Relaxed surfaces of Cu3Al (Fm-3m)

Miller indices refer to the conventional cell with roughly a = 5.8 Å. A slab's termination, or an adsorbate's site, needn't be the most stable one. Unless it was free, the lattice is the bulk crystal's, which may come from another functional.

A (110) slab (5 Al and 15 Cu atoms), relaxed in r2SCAN:
20
Lattice="4.0882 0 0 0 5.7816 0 0 0 22.3164" pbc="T T F"
Al 0 2.891 6.985
Cu 2.044 1.495 7.1
Cu 2.044 4.286 7.1
Cu 0 0 7.153
Al 2.044 0 9.058
Cu 0 1.48 9.122
Cu 0 4.302 9.122
Cu 2.044 2.891 9.194
Cu 0 0 11.158
Cu 2.044 1.393 11.158
Al 0 2.891 11.158
Cu 2.044 4.389 11.158
Cu 2.044 2.891 13.123
Cu 0 1.48 13.194
Cu 0 4.302 13.194
Al 2.044 0 13.259
Cu 0 0 15.164
Cu 2.044 1.495 15.216
Cu 2.044 4.286 15.216
Al 0 2.891 15.332

A (110) slab with H2O added as an adsorbate (10 Al, 30 Cu, 2 H and 1 O atoms), relaxed in r2SCAN with the first 24 atoms held:
43
Lattice="4.0882 5.7816 0 -4.0882 5.7816 0 0 0 22.3164" pbc="T T F"
Al 0 2.891 5.735
Al 0 8.672 5.735
Cu 0 0 5.903
Cu -2.044 4.286 5.85
Cu 2.044 4.286 5.85
Cu 0 5.782 5.903
Cu -2.044 7.277 5.85
Cu 2.044 7.277 5.85
Al -2.044 5.782 7.808
Al 2.044 5.782 7.808
Cu 0 1.48 7.872
Cu -2.044 2.891 7.944
Cu 2.044 2.891 7.944
Cu 0 4.302 7.872
Cu 0 7.261 7.872
Cu 0 10.084 7.872
Cu 0 0 9.908
Al 0 2.891 9.908
Cu -2.044 4.389 9.908
Cu 2.044 4.389 9.908
Cu 0 5.782 9.908
Cu -2.044 7.174 9.908
Cu 2.044 7.174 9.908
Al 0 8.672 9.908
Cu -2.02 8.676 11.834
Cu 2.036 8.675 11.835
Cu 0.009 1.531 12.024
Cu 0.008 4.27 12.009
Al -2.043 5.778 11.989
Al 2.058 5.78 11.99
Cu 0.008 7.253 11.963
Cu 0.007 10.077 11.959
Cu -2.043 4.264 13.927
Cu 2.055 4.263 13.926
Cu 0.007 5.779 13.934
Cu -2.038 7.302 13.905
Cu 2.053 7.304 13.91
Cu 0.004 11.55 13.914
Al 0.006 8.665 14.111
Al 0.004 2.919 14.294
O 0.047 2.644 16.332
H -0.655 2.001 16.524
H 0.888 2.191 16.511

A (110) slab with H2O added as an adsorbate (10 Al, 30 Cu, 2 H and 1 O atoms), relaxed in r2SCAN with the first 24 atoms held:
43
Lattice="4.0882 5.7816 0 -4.0882 5.7816 0 0 0 22.3164" pbc="T T F"
Al 0 2.891 5.735
Al 0 8.672 5.735
Cu 0 0 5.903
Cu -2.044 4.286 5.85
Cu 2.044 4.286 5.85
Cu 0 5.782 5.903
Cu -2.044 7.277 5.85
Cu 2.044 7.277 5.85
Al -2.044 5.782 7.808
Al 2.044 5.782 7.808
Cu 0 1.48 7.872
Cu -2.044 2.891 7.944
Cu 2.044 2.891 7.944
Cu 0 4.302 7.872
Cu 0 7.261 7.872
Cu 0 10.084 7.872
Cu 0 0 9.908
Al 0 2.891 9.908
Cu -2.044 4.389 9.908
Cu 2.044 4.389 9.908
Cu 0 5.782 9.908
Cu -2.044 7.174 9.908
Cu 2.044 7.174 9.908
Al 0 8.672 9.908
Cu -2.041 8.672 11.837
Cu 2.041 8.672 11.837
Cu 0 4.297 11.933
Cu 0 7.26 11.935
Cu 0 1.463 12.011
Al -2.038 5.782 12.016
Al 2.038 5.782 12.016
Cu 0 10.11 12.004
Cu -2.052 4.245 13.928
Cu 2.052 4.245 13.928
Cu 0 5.776 13.905
Cu -2.049 7.316 13.933
Cu 2.049 7.316 13.933
Cu 0 0.014 14.031
Al 0 2.946 14.095
Al 0 8.623 14.074
O 0 11.539 16.276
H -3.321 5.2 16.463
H 3.321 5.2 16.463

A (110) slab with NH3 added as an adsorbate (10 Al, 30 Cu, 3 H and 1 N atoms), relaxed in r2SCAN with the first 24 atoms held:
44
Lattice="4.0882 5.7816 0 -4.0882 5.7816 0 0 0 22.3164" pbc="T T F"
Al 0 2.891 5.735
Al 0 8.672 5.735
Cu 0 0 5.903
Cu -2.044 4.286 5.85
Cu 2.044 4.286 5.85
Cu 0 5.782 5.903
Cu -2.044 7.277 5.85
Cu 2.044 7.277 5.85
Al -2.044 5.782 7.808
Al 2.044 5.782 7.808
Cu 0 1.48 7.872
Cu -2.044 2.891 7.944
Cu 2.044 2.891 7.944
Cu 0 4.302 7.872
Cu 0 7.261 7.872
Cu 0 10.084 7.872
Cu 0 0 9.908
Al 0 2.891 9.908
Cu -2.044 4.389 9.908
Cu 2.044 4.389 9.908
Cu 0 5.782 9.908
Cu -2.044 7.174 9.908
Cu 2.044 7.174 9.908
Al 0 8.672 9.908
Cu -2.023 8.672 11.842
Cu 2.027 8.672 11.84
Cu 0.003 1.525 12.024
Cu 0.003 4.257 12.024
Al -2.042 5.78 11.98
Al 2.046 5.783 11.98
Cu 0.002 7.256 11.959
Cu 0.002 10.089 11.959
Cu -2.045 4.272 13.913
Cu 2.055 4.277 13.913
Cu -4.083 5.779 13.929
Cu 0.005 5.784 13.929
Cu -2.034 7.287 13.913
Cu 2.043 7.291 13.913
Al 0.003 8.672 14.103
Al 0.005 2.891 14.304
N 0.019 2.891 16.377
H -0.457 2.065 16.729
H 0.978 2.891 16.716
H -0.457 3.717 16.729

A (110) slab with NH3 added as an adsorbate (10 Al, 30 Cu, 3 H and 1 N atoms), relaxed in r2SCAN with the first 24 atoms held:
44
Lattice="4.0882 5.7816 0 -4.0882 5.7816 0 0 0 22.3164" pbc="T T F"
Al 0 2.891 5.735
Al 0 8.672 5.735
Cu 0 0 5.903
Cu -2.044 4.286 5.85
Cu 2.044 4.286 5.85
Cu 0 5.782 5.903
Cu -2.044 7.277 5.85
Cu 2.044 7.277 5.85
Al -2.044 5.782 7.808
Al 2.044 5.782 7.808
Cu 0 1.48 7.872
Cu -2.044 2.891 7.944
Cu 2.044 2.891 7.944
Cu 0 4.302 7.872
Cu 0 7.261 7.872
Cu 0 10.084 7.872
Cu 0 0 9.908
Al 0 2.891 9.908
Cu -2.044 4.389 9.908
Cu 2.044 4.389 9.908
Cu 0 5.782 9.908
Cu -2.044 7.174 9.908
Cu 2.044 7.174 9.908
Al 0 8.672 9.908
Cu -2.035 2.892 11.835
Cu -2.035 8.671 11.835
Cu 0.01 4.304 11.919
Cu 0.01 7.259 11.919
Cu 0.008 1.441 12.029
Al -2.028 5.782 12.021
Al 2.045 5.782 12.02
Cu 0.008 10.122 12.029
Cu -2.056 4.24 13.932
Cu 2.056 4.239 13.929
Cu 0 5.782 13.899
Cu -2.056 7.323 13.932
Cu 2.056 7.324 13.929
Al 0.001 2.968 14.064
Cu 4.085 5.782 14.098
Al 0.001 8.595 14.064
N 4.08 5.782 16.188
H -0.481 0.822 16.549
H -3.143 5.782 16.537
H -0.481 10.741 16.549
